Relaxed structures from a DFT study of COS adsorbed on bare anatase TiO2(101)

They can include metastable forms and reference structures, such as a clean host or a free molecule. Learned potentials proposed many of the starting structures, and made any amorphous part.

A slab (CO97STi48), relaxed in r2SCAN+rVV10 with the first 36 atoms held:
147
Lattice="11.3252 0 0 0 10.2475 0 0 0 30" pbc="T T F"
O 3.773 1.525 5
O 7.548 1.525 5
O 11.323 1.525 5
O 1.885 6.649 5
O 5.661 6.649 5
O 9.436 6.649 5
O 1.886 3.627 5.66
O 5.661 3.627 5.66
O 9.436 3.627 5.66
O 3.773 8.751 5.66
O 7.548 8.751 5.66
O 11.323 8.751 5.66
Ti 3.774 3.12 5.878
Ti 7.549 3.12 5.878
Ti 11.324 3.12 5.878
Ti 1.886 8.243 5.878
Ti 5.661 8.243 5.878
Ti 9.436 8.243 5.878
Ti 3.773 0.345 6.408
Ti 7.548 0.345 6.408
Ti 11.323 0.345 6.408
O 3.773 5.083 6.402
O 7.548 5.083 6.402
O 11.323 5.083 6.402
Ti 1.885 5.469 6.408
Ti 5.66 5.469 6.408
Ti 9.435 5.469 6.408
O 1.886 10.207 6.402
O 5.661 10.207 6.402
O 9.436 10.207 6.402
O 3.773 2.171 7.378
O 7.549 2.171 7.378
O 11.324 2.171 7.378
O 1.886 7.295 7.378
O 5.661 7.295 7.378
O 9.436 7.295 7.378
O 5.661 5.041 8.45
O 1.885 5.041 8.45
O 9.436 5.04 8.45
O 3.773 10.162 8.453
O 7.548 10.162 8.452
O 11.323 10.163 8.452
Ti 3.772 1.665 9.321
Ti 7.549 1.667 9.321
Ti 11.323 1.668 9.322
Ti 1.886 6.793 9.321
Ti 5.661 6.794 9.32
Ti 9.436 6.793 9.321
O 1.886 2.068 9.371
O 5.66 2.067 9.371
O 9.436 2.068 9.37
O 3.773 7.193 9.371
O 7.548 7.193 9.37
O 11.323 7.193 9.371
O 3.773 3.564 9.939
O 7.548 3.564 9.94
O 11.323 3.564 9.941
O 1.886 8.688 9.946
O 5.661 8.688 9.946
O 9.436 8.688 9.946
Ti 1.886 3.949 9.989
Ti 5.66 3.948 9.987
Ti 9.436 3.95 9.989
Ti 3.773 9.073 9.997
Ti 7.548 9.074 9.993
Ti 11.324 9.075 9.993
O 3.772 0.606 10.846
O 7.55 0.607 10.845
O 11.323 0.608 10.845
O 1.887 5.732 10.844
O 5.66 5.733 10.844
O 9.436 5.731 10.843
O 1.886 3.526 11.957
O 5.66 3.527 11.952
O 9.436 3.527 11.958
O 3.774 8.645 11.969
O 7.545 8.648 11.964
O -0.001 8.65 11.963
Ti 3.771 0.178 12.815
Ti 7.55 0.183 12.815
Ti 11.323 0.184 12.816
Ti 1.886 5.311 12.81
Ti 5.66 5.314 12.805
Ti 9.436 5.31 12.811
O 1.885 0.57 12.862
O 5.66 0.569 12.857
O 9.436 0.57 12.862
O 3.774 5.697 12.865
O 7.547 5.699 12.859
O 11.323 5.697 12.861
O 3.772 2.065 13.431
O 7.548 2.065 13.431
O 11.323 2.066 13.435
O 1.885 7.189 13.44
O 9.436 7.191 13.434
Ti 1.886 2.466 13.48
Ti 5.659 2.461 13.47
Ti 9.435 2.468 13.482
O 5.66 7.186 13.456
Ti 3.772 7.588 13.506
Ti 7.549 7.59 13.492
Ti 11.323 7.591 13.487
O 1.883 4.22 14.347
O 5.665 4.216 14.339
O 9.434 4.221 14.348
O 3.774 9.346 14.358
O 7.547 9.347 14.355
O 11.323 9.346 14.356
O 1.886 1.971 15.429
O 5.66 1.969 15.419
O 9.434 1.971 15.431
O 7.574 7.099 15.439
O 11.32 7.096 15.434
O 3.75 7.096 15.454
Ti 1.886 3.804 16.386
Ti 5.66 3.811 16.356
Ti 9.435 3.799 16.395
O 3.769 4.198 16.372
O 7.551 4.192 16.386
O 11.322 4.191 16.381
Ti 0 8.926 16.4
Ti 3.776 8.923 16.402
Ti 7.546 8.927 16.401
O 1.886 9.318 16.398
O 5.66 9.321 16.39
O 9.435 9.316 16.398
Ti 1.887 1.028 16.932
Ti 5.658 1.036 16.928
Ti 9.434 1.024 16.932
Ti 7.554 6.149 16.94
Ti 11.318 6.146 16.933
Ti 3.765 6.145 16.971
O 5.664 5.659 17.094
O 3.774 0.527 17.158
O 7.546 0.524 17.159
O 11.324 0.521 17.158
O 1.875 5.639 17.167
O 9.439 5.641 17.163
O 1.888 2.633 17.803
O 5.658 2.645 17.787
O 9.438 2.626 17.805
O 0 7.749 17.808
O 3.783 7.764 17.82
O 7.534 7.752 17.811
S 3.85 4.957 19.814
C 5.409 5.055 19.831
O 6.563 5.128 19.841

A slab (CO97STi48), relaxed in r2SCAN+rVV10 with the first 36 atoms held:
147
Lattice="11.3252 0 0 0 10.2475 0 0 0 30" pbc="T T F"
O 3.773 1.525 5
O 7.548 1.525 5
O 11.323 1.525 5
O 1.885 6.649 5
O 5.661 6.649 5
O 9.436 6.649 5
O 1.886 3.627 5.66
O 5.661 3.627 5.66
O 9.436 3.627 5.66
O 3.773 8.751 5.66
O 7.548 8.751 5.66
O 11.323 8.751 5.66
Ti 3.774 3.12 5.878
Ti 7.549 3.12 5.878
Ti 11.324 3.12 5.878
Ti 1.886 8.243 5.878
Ti 5.661 8.243 5.878
Ti 9.436 8.243 5.878
Ti 3.773 0.345 6.408
Ti 7.548 0.345 6.408
Ti 11.323 0.345 6.408
O 3.773 5.083 6.402
O 7.548 5.083 6.402
O 11.323 5.083 6.402
Ti 1.885 5.469 6.408
Ti 5.66 5.469 6.408
Ti 9.435 5.469 6.408
O 1.886 10.207 6.402
O 5.661 10.207 6.402
O 9.436 10.207 6.402
O 3.773 2.171 7.378
O 7.549 2.171 7.378
O 11.324 2.171 7.378
O 1.886 7.295 7.378
O 5.661 7.295 7.378
O 9.436 7.295 7.378
O 9.436 5.041 8.45
O 1.886 5.041 8.45
O 5.66 5.04 8.45
O 3.773 10.163 8.452
O 7.548 10.162 8.452
O 11.324 10.162 8.453
Ti -0.001 1.665 9.321
Ti 3.773 1.668 9.322
Ti 7.548 1.667 9.321
Ti 1.886 6.793 9.321
Ti 5.661 6.793 9.322
Ti 9.436 6.794 9.32
O 1.886 2.068 9.371
O 5.661 2.068 9.37
O 9.436 2.067 9.371
O 3.773 7.194 9.371
O 7.549 7.193 9.37
O 11.324 7.193 9.371
O 3.773 3.564 9.941
O 7.548 3.564 9.94
O 11.324 3.564 9.939
O 1.886 8.688 9.947
O 5.661 8.688 9.947
O 9.436 8.688 9.946
Ti 1.885 3.95 9.989
Ti 9.437 3.948 9.987
Ti 5.661 3.95 9.989
Ti 3.773 9.075 9.993
Ti 7.548 9.074 9.993
Ti 11.324 9.073 9.997
O 0 0.606 10.846
O 3.774 0.608 10.845
O 7.547 0.607 10.845
O 1.885 5.732 10.844
O 5.661 5.731 10.843
O 9.437 5.733 10.844
O 1.886 3.526 11.957
O 5.66 3.527 11.958
O 9.437 3.527 11.951
O 7.551 8.648 11.965
O 11.322 8.645 11.969
O 3.773 8.651 11.963
Ti 0 0.179 12.815
Ti 3.774 0.185 12.816
Ti 7.547 0.182 12.815
Ti 1.886 5.311 12.811
Ti 5.661 5.31 12.812
Ti 9.436 5.315 12.805
O 1.886 0.569 12.862
O 5.661 0.57 12.863
O 9.436 0.569 12.857
O 3.774 5.697 12.86
O 7.549 5.699 12.859
O 11.323 5.697 12.864
O -0.001 2.065 13.431
O 3.774 2.066 13.435
O 7.548 2.066 13.43
O 1.887 7.189 13.439
O 5.66 7.191 13.434
Ti 1.885 2.467 13.48
Ti 5.661 2.468 13.482
Ti 9.437 2.461 13.469
O 9.436 7.185 13.457
Ti 0 7.588 13.505
Ti 3.774 7.591 13.488
Ti 7.547 7.59 13.493
O 1.888 4.22 14.347
O 5.662 4.221 14.349
O 9.432 4.216 14.339
O 3.774 9.345 14.356
O 7.55 9.347 14.356
O 11.322 9.347 14.358
O 1.885 1.97 15.429
O 5.663 1.971 15.431
O 9.436 1.969 15.418
O 3.776 7.096 15.434
O 7.52 7.099 15.44
O 0.024 7.097 15.453
Ti 1.886 3.803 16.387
Ti 5.661 3.799 16.395
Ti 9.437 3.811 16.353
O 0.002 4.198 16.373
O 3.775 4.191 16.38
O 7.545 4.192 16.385
Ti 3.772 8.926 16.4
Ti 7.552 8.926 16.401
Ti 11.322 8.924 16.401
O 1.885 9.318 16.398
O 5.662 9.315 16.399
O 9.436 9.32 16.39
Ti 1.884 1.027 16.931
Ti 5.662 1.024 16.931
Ti 9.437 1.036 16.927
Ti 3.777 6.146 16.933
Ti 7.54 6.149 16.941
Ti 0.006 6.146 16.968
O 9.433 5.66 17.086
O 3.773 0.522 17.157
O 7.551 0.524 17.157
O 11.322 0.527 17.157
O 1.896 5.638 17.168
O 5.657 5.639 17.167
O 1.883 2.632 17.803
O 5.659 2.625 17.805
O 9.437 2.645 17.785
O 3.772 7.749 17.808
O 7.563 7.752 17.812
O 11.313 7.763 17.818
S 11.205 4.961 19.829
O 8.492 5.128 19.804
C 9.646 5.057 19.816

A slab (CO97STi48), relaxed in r2SCAN+rVV10 with the first 36 atoms held:
147
Lattice="11.3252 0 0 0 10.2475 0 0 0 30" pbc="T T F"
O 3.773 1.525 5
O 7.548 1.525 5
O 11.323 1.525 5
O 1.885 6.649 5
O 5.661 6.649 5
O 9.436 6.649 5
O 1.886 3.627 5.66
O 5.661 3.627 5.66
O 9.436 3.627 5.66
O 3.773 8.751 5.66
O 7.548 8.751 5.66
O 11.323 8.751 5.66
Ti 3.774 3.12 5.878
Ti 7.549 3.12 5.878
Ti 11.324 3.12 5.878
Ti 1.886 8.243 5.878
Ti 5.661 8.243 5.878
Ti 9.436 8.243 5.878
Ti 3.773 0.345 6.408
Ti 7.548 0.345 6.408
Ti 11.323 0.345 6.408
O 3.773 5.083 6.402
O 7.548 5.083 6.402
O 11.323 5.083 6.402
Ti 1.885 5.469 6.408
Ti 5.66 5.469 6.408
Ti 9.435 5.469 6.408
O 1.886 10.207 6.402
O 5.661 10.207 6.402
O 9.436 10.207 6.402
O 3.773 2.171 7.378
O 7.549 2.171 7.378
O 11.324 2.171 7.378
O 1.886 7.295 7.378
O 5.661 7.295 7.378
O 9.436 7.295 7.378
O 7.549 10.164 8.45
O 1.886 5.038 8.454
O 5.661 5.039 8.451
O 9.436 5.039 8.452
O 3.774 10.165 8.45
O 11.323 10.164 8.451
Ti -0.001 1.669 9.321
Ti 3.773 1.67 9.32
Ti 7.549 1.67 9.321
Ti 1.885 6.787 9.321
Ti 5.662 6.792 9.322
Ti 9.437 6.792 9.322
O 1.886 2.069 9.371
O 5.661 2.07 9.37
O 9.436 2.07 9.371
O -0.001 7.191 9.371
O 3.773 7.191 9.371
O 7.549 7.192 9.37
O -0.001 3.564 9.947
O 3.773 3.564 9.946
O 7.549 3.564 9.946
O 1.886 8.688 9.939
O 5.661 8.688 9.94
O 9.437 8.688 9.941
Ti 1.886 3.948 10
Ti 5.661 3.951 9.991
Ti 9.437 3.951 9.992
Ti 0 9.073 9.99
Ti 3.772 9.072 9.987
Ti 7.549 9.074 9.988
O 0 0.608 10.845
O 3.772 0.609 10.844
O 7.549 0.608 10.843
O 1.885 5.729 10.847
O 5.663 5.731 10.844
O 9.436 5.732 10.845
O 1.887 3.519 11.973
O 5.658 3.526 11.961
O 9.44 3.527 11.962
O 0 8.65 11.957
O 3.773 8.65 11.952
O 7.55 8.65 11.957
Ti 0 0.187 12.812
Ti 3.773 0.191 12.805
Ti 7.55 0.187 12.81
Ti 1.885 5.299 12.816
Ti 5.663 5.308 12.815
Ti 9.437 5.308 12.816
O 1.887 0.573 12.867
O 5.661 0.575 12.858
O 9.437 0.574 12.859
O 0 5.692 12.863
O 3.774 5.692 12.857
O 7.55 5.694 12.862
O 7.55 2.068 13.429
O 11.324 2.064 13.447
O 1.887 7.189 13.431
O 5.663 7.19 13.429
O 9.437 7.19 13.433
O 3.774 2.062 13.455
Ti 1.885 2.463 13.513
Ti 5.663 2.467 13.486
Ti 9.436 2.467 13.486
Ti 0.001 7.59 13.48
Ti 3.772 7.585 13.47
Ti 7.55 7.592 13.481
O 3.777 9.34 14.34
O 7.549 9.345 14.348
O 11.321 9.342 14.347
O 1.888 4.222 14.36
O 5.661 4.224 14.353
O 9.437 4.222 14.355
O 5.689 1.978 15.43
O 9.425 1.973 15.432
O 0.001 7.094 15.427
O 3.777 7.092 15.418
O 7.549 7.093 15.43
O 1.871 1.969 15.464
Ti 1.89 3.796 16.404
Ti 5.659 3.802 16.398
Ti 9.439 3.801 16.398
O 0 4.191 16.399
O 3.776 4.195 16.392
O 7.548 4.192 16.398
Ti 0.002 8.928 16.387
Ti 3.773 8.936 16.355
Ti 7.551 8.919 16.394
O 1.885 9.324 16.373
O 5.667 9.312 16.38
O 9.435 9.312 16.381
Ti 5.671 1.022 16.924
Ti 9.432 1.022 16.93
Ti 7.549 6.146 16.93
Ti 0.003 6.151 16.929
Ti 3.772 6.159 16.927
Ti 1.876 1.021 16.988
O 3.788 0.532 17.098
O 11.312 0.521 17.148
O 7.552 0.51 17.17
O 5.66 5.647 17.159
O 9.438 5.645 17.156
O 1.889 5.65 17.155
O 1.899 2.645 17.827
O 5.653 2.621 17.806
O 9.437 2.623 17.806
O 7.549 7.747 17.807
O 0.005 7.753 17.8
O 3.764 7.769 17.787
O 2.065 0.079 19.263
C 3.099 10.197 19.789
S 4.47 10.031 20.484
